Relaxed structures from a DFT study of an O vacancy holding one H in amorphous InGaZnO4

They can include metastable forms and reference structures, such as a clean host or a free molecule. Learned potentials proposed many of the starting structures, and made any amorphous part.

A periodic cell (Ga24HIn24O95Zn24, charge +1), relaxed in r2SCAN:
168
Lattice="12.9591 0 0 0 12.9591 0 0 0 12.9591" pbc="T T T"
Ga 9.118 12.289 0.016
O 7.526 0.413 0.134
Zn 1.121 10.239 0.207
O 10.405 0.59 0.318
O 3.341 5.499 0.292
Ga 3.678 1.669 0.441
In 5.357 6.075 0.372
Zn 11.288 9.726 0.595
In 10.254 2.628 0.663
Zn 8.738 8.267 0.756
In 12.041 6.866 0.971
O 3.231 12.911 0.976
O 2.756 9.692 1.064
O 0.392 0.945 1.171
O 7.599 6.765 1.176
Zn 11.851 12.698 1.203
O 9.679 4.523 1.284
O 12.595 10.92 1.346
O 6.621 2.609 1.46
O 10.433 8.255 1.546
In 4.238 11.124 1.498
In 2.469 4.237 1.723
O 6.072 9.684 1.751
O 8.815 11.494 1.792
Ga 7.08 0.895 1.858
O 3.909 2.748 1.92
O 0.838 7.016 2.238
O 5.45 5.3 2.291
Zn 1.824 12.897 2.275
O 0.544 4.016 2.425
Ga 7.192 11.001 2.429
O 5.954 12.486 2.471
Ga 5.466 3.481 2.591
In 2.208 8.477 2.608
O 10.911 2.495 2.7
O 11.475 6.042 2.987
Ga 7.683 6.397 2.987
O 4.081 7.755 3.012
O 8.421 1.04 3.114
In 12.866 2.056 3.154
Zn 9.792 12.58 3.232
O 11.669 12.576 3.242
Ga 0.357 5.621 3.325
Ga 12.591 10.962 3.296
O 1.458 11.245 3.268
In 10.204 4.353 3.35
O 1.845 1.375 3.506
O 2.867 5.16 3.586
Zn 10.619 7.872 3.619
O 8.194 4.776 3.694
O 4.118 10.719 3.686
Ga 4.502 6.111 3.776
In 5.459 9.063 3.891
O 11.849 9.419 3.966
O 6.281 6.963 4.086
O 8.715 7.583 4.075
O 7.107 10.399 4.142
O 5.43 3.681 4.418
Zn 4.998 12.316 4.406
O 1.89 8.86 4.635
Ga 2.396 10.835 4.867
In 8.073 1.252 5.093
O 0.558 5.486 5.135
Zn 7.13 4.507 5.238
O 9.277 12.134 5.195
O 0.026 1.878 5.266
O 3.162 12.666 5.31
Ga 1.828 1.223 5.362
O 10.849 4.093 5.413
Zn 8.504 10.409 5.386
O 6.214 0.356 5.529
In 2.446 4.705 5.642
O 11.277 7.2 5.601
Ga 7.41 7.633 5.568
O 4.05 6.238 5.692
In 12.876 8.926 5.762
O 0.549 10.984 5.777
O 2.871 2.689 5.973
Ga 11.873 5.479 5.993
O 5.885 8.687 6.017
In 4.985 2.548 6.16
O 7.185 2.826 6.186
Zn 11.461 2.348 6.255
In 3.046 8.094 6.316
O 9.626 1.515 6.549
O 8.659 8.857 6.496
O 3.233 10.191 6.512
O 7.091 6.023 6.563
Ga 10.259 7.945 6.947
Ga 9.925 12.616 6.876
O 1.158 7.941 7.147
O 1.453 0.336 7.209
O 11.377 9.358 7.276
Ga 0.148 11.92 7.257
Ga 5.343 6.036 7.361
In 3.377 12.138 7.405
Ga 6.234 12.954 7.405
O 4.838 4.223 7.569
O 5.398 11.403 7.619
O 11.574 12.848 7.57
O 4.658 1.057 7.654
O 2.1 5.091 7.737
Zn 8.238 2.484 7.79
O 12.225 5.484 7.791
O 4.279 7.467 7.992
In 5.444 9.398 8.007
O 8.918 11.633 8.04
O 12.475 2.47 8.168
O 9.656 6.83 8.24
Zn 8.676 9.766 8.4
O 7.341 0.907 8.459
Zn 1.375 1.755 8.53
Zn 8.09 5.739 8.472
Ga 3.359 4.21 8.707
In 0.886 6.597 8.654
Ga 12.251 4.082 8.939
O 0.159 11.044 8.943
O 8.378 3.903 8.993
Zn 11.925 9.519 9.125
Zn 11.625 0.983 9.24
O 6.249 6.14 9.174
O 7.115 9.062 9.204
O 2.865 2.572 9.386
O 2.781 12.368 9.409
Zn 8.573 12.907 9.573
In 4.66 1.482 9.74
O 9.881 1.431 9.806
O 12.36 7.694 9.85
O 4.212 9.434 9.775
O 10.006 9.265 9.904
O 10.869 4.409 10.144
In 4.075 7.381 10.145
In 10.383 7.019 10.216
Ga 1.123 12.004 10.166
Ga 9.445 3.165 10.289
O 0.527 4.53 10.264
Zn 6.002 4.604 10.331
O 3.915 5.122 10.252
O 0.305 0.732 10.412
O 2.04 7.006 10.445
O 5.255 12.652 10.448
Zn 7.077 7.652 10.512
O 5.998 2.727 10.624
In 3.841 11.137 10.845
O 8.513 6.437 10.874
O 8.264 11.811 11.146
Ga 9.068 10.119 11.228
Zn 0.576 7.634 11.486
In 2.231 4.959 11.572
O 1.799 11.112 11.594
Ga 12.079 4.776 11.682
O 5.42 7.589 11.844
Zn 6.431 12.367 11.859
O 8.821 3.188 12.018
O 10.851 6.165 12.22
O 7.913 9.044 12.192
In 0.534 1.783 12.258
O 6.575 4.8 12.274
H 4.832 1.562 12.368
Zn 6.815 2.779 12.395
O 11.916 3.085 12.391
O 10.245 10.841 12.443
O 5.148 10.954 12.519
O 0.461 5.756 12.583
O 2.274 2.854 12.665
In 8.638 5.344 12.668
Zn 6.011 9.24 12.754
O 12.834 8.645 12.875

A periodic cell (Ga24HIn24O95Zn24, charge +1), relaxed in HSE06:
168
Lattice="12.9591 0 0 0 12.9591 0 0 0 12.9591" pbc="T T T"
Ga 9.1 12.3 0.017
O 7.509 0.422 0.14
Zn 1.124 10.225 0.195
O 10.386 0.595 0.331
O 3.342 5.493 0.289
In 5.354 6.065 0.37
Ga 3.685 1.673 0.455
Zn 11.293 9.736 0.567
In 10.27 2.63 0.651
Zn 8.739 8.255 0.753
In 12.049 6.884 0.957
O 3.25 12.917 1.007
O 2.734 9.686 1.097
O 0.39 0.952 1.17
O 7.616 6.754 1.191
Zn 11.848 12.711 1.213
O 9.653 4.494 1.282
O 12.599 10.92 1.33
O 6.618 2.607 1.482
O 10.446 8.26 1.528
In 4.221 11.108 1.486
In 2.497 4.258 1.742
O 6.029 9.704 1.736
O 8.781 11.502 1.78
Ga 7.089 0.897 1.87
O 3.909 2.765 1.925
O 0.827 7.027 2.243
O 5.437 5.308 2.289
Zn 1.821 12.908 2.285
O 0.578 4.029 2.419
Ga 7.165 10.999 2.416
O 5.961 12.496 2.488
Ga 5.466 3.491 2.596
In 2.213 8.46 2.626
O 10.948 2.52 2.677
O 11.469 6.031 2.96
Ga 7.696 6.403 2.999
O 4.082 7.767 3.044
O 8.423 1.042 3.132
In 12.89 2.088 3.147
O 11.642 12.541 3.227
Zn 9.769 12.552 3.234
In 10.204 4.345 3.339
Ga 0.34 5.624 3.312
Ga 12.582 10.949 3.268
O 1.437 11.268 3.292
O 1.848 1.392 3.51
O 2.887 5.173 3.598
Zn 10.629 7.867 3.611
O 8.213 4.788 3.708
O 4.114 10.721 3.675
Ga 4.514 6.124 3.788
In 5.451 9.075 3.901
O 11.86 9.416 3.977
O 6.287 6.973 4.083
O 8.724 7.581 4.084
O 7.141 10.329 4.099
O 5.432 3.684 4.422
Zn 4.974 12.338 4.383
O 1.889 8.866 4.637
Ga 2.392 10.834 4.864
In 8.062 1.212 5.101
O 0.554 5.471 5.115
O 0.019 1.873 5.247
Zn 7.141 4.482 5.238
O 9.29 12.102 5.201
O 3.162 12.673 5.31
Ga 1.824 1.24 5.36
O 10.857 4.09 5.4
Zn 8.517 10.378 5.36
O 6.273 0.238 5.537
In 2.442 4.734 5.641
O 11.284 7.185 5.606
Ga 7.412 7.636 5.565
O 4.046 6.26 5.702
In 12.879 8.939 5.769
O 0.58 10.966 5.828
O 2.863 2.72 5.958
Ga 11.879 5.468 5.989
O 5.901 8.701 6.023
Zn 11.457 2.338 6.246
In 4.961 2.599 6.177
O 7.155 2.784 6.177
In 3.052 8.107 6.318
O 9.608 1.491 6.537
O 8.671 8.841 6.501
O 3.267 10.19 6.488
O 7.088 6.02 6.55
Ga 10.265 7.925 6.947
Ga 9.931 12.599 6.871
O 1.168 7.94 7.13
O 1.458 0.349 7.199
O 11.38 9.334 7.277
Ga 0.154 11.935 7.272
Ga 5.353 6.053 7.37
In 3.372 12.133 7.39
Ga 6.225 12.936 7.396
O 11.58 12.866 7.546
O 4.669 1.07 7.618
O 4.831 4.249 7.576
O 2.101 5.111 7.733
O 5.366 11.415 7.72
Zn 8.213 2.443 7.789
O 12.245 5.47 7.785
O 4.291 7.479 8.001
In 5.446 9.402 8.014
O 8.94 11.63 8.052
O 12.489 2.474 8.178
O 9.662 6.828 8.255
Zn 8.105 5.709 8.433
Zn 8.676 9.757 8.398
O 7.304 0.884 8.486
Zn 1.392 1.756 8.535
In 0.877 6.614 8.634
Ga 3.349 4.235 8.711
Ga 12.272 4.082 8.948
O 8.433 3.884 8.951
O 0.107 11.072 8.964
Zn 11.894 9.527 9.13
Zn 11.637 0.983 9.237
O 6.28 6.132 9.162
O 7.109 9.064 9.202
O 2.904 2.576 9.355
O 2.746 12.309 9.367
Zn 8.582 12.902 9.575
In 4.717 1.521 9.695
O 9.89 1.423 9.807
O 12.341 7.685 9.834
O 4.217 9.434 9.785
O 9.987 9.265 9.924
O 10.892 4.392 10.149
In 4.047 7.402 10.15
In 10.373 7.023 10.228
Ga 1.111 12 10.174
Ga 9.46 3.16 10.278
O 0.543 4.505 10.281
O 3.903 5.143 10.254
O 0.316 0.734 10.434
Zn 5.986 4.631 10.354
O 2.026 7.009 10.416
Zn 7.074 7.635 10.495
O 5.173 12.716 10.513
O 6.017 2.752 10.613
In 3.828 11.147 10.82
O 8.525 6.454 10.919
Ga 9.043 10.126 11.238
O 8.238 11.815 11.156
Zn 0.55 7.611 11.465
In 2.229 4.961 11.579
O 1.806 11.117 11.592
Ga 12.088 4.77 11.685
O 5.401 7.57 11.841
Zn 6.401 12.368 11.868
O 8.833 3.195 12.003
O 10.869 6.159 12.219
O 7.901 9.051 12.206
In 0.548 1.792 12.266
O 6.577 4.801 12.29
H 4.855 1.582 12.394
Zn 6.825 2.776 12.4
O 11.935 3.087 12.405
O 10.222 10.851 12.441
O 5.117 10.944 12.501
O 0.468 5.766 12.571
O 2.285 2.844 12.655
In 8.634 5.33 12.678
Zn 5.995 9.24 12.736
O 12.829 8.644 12.852
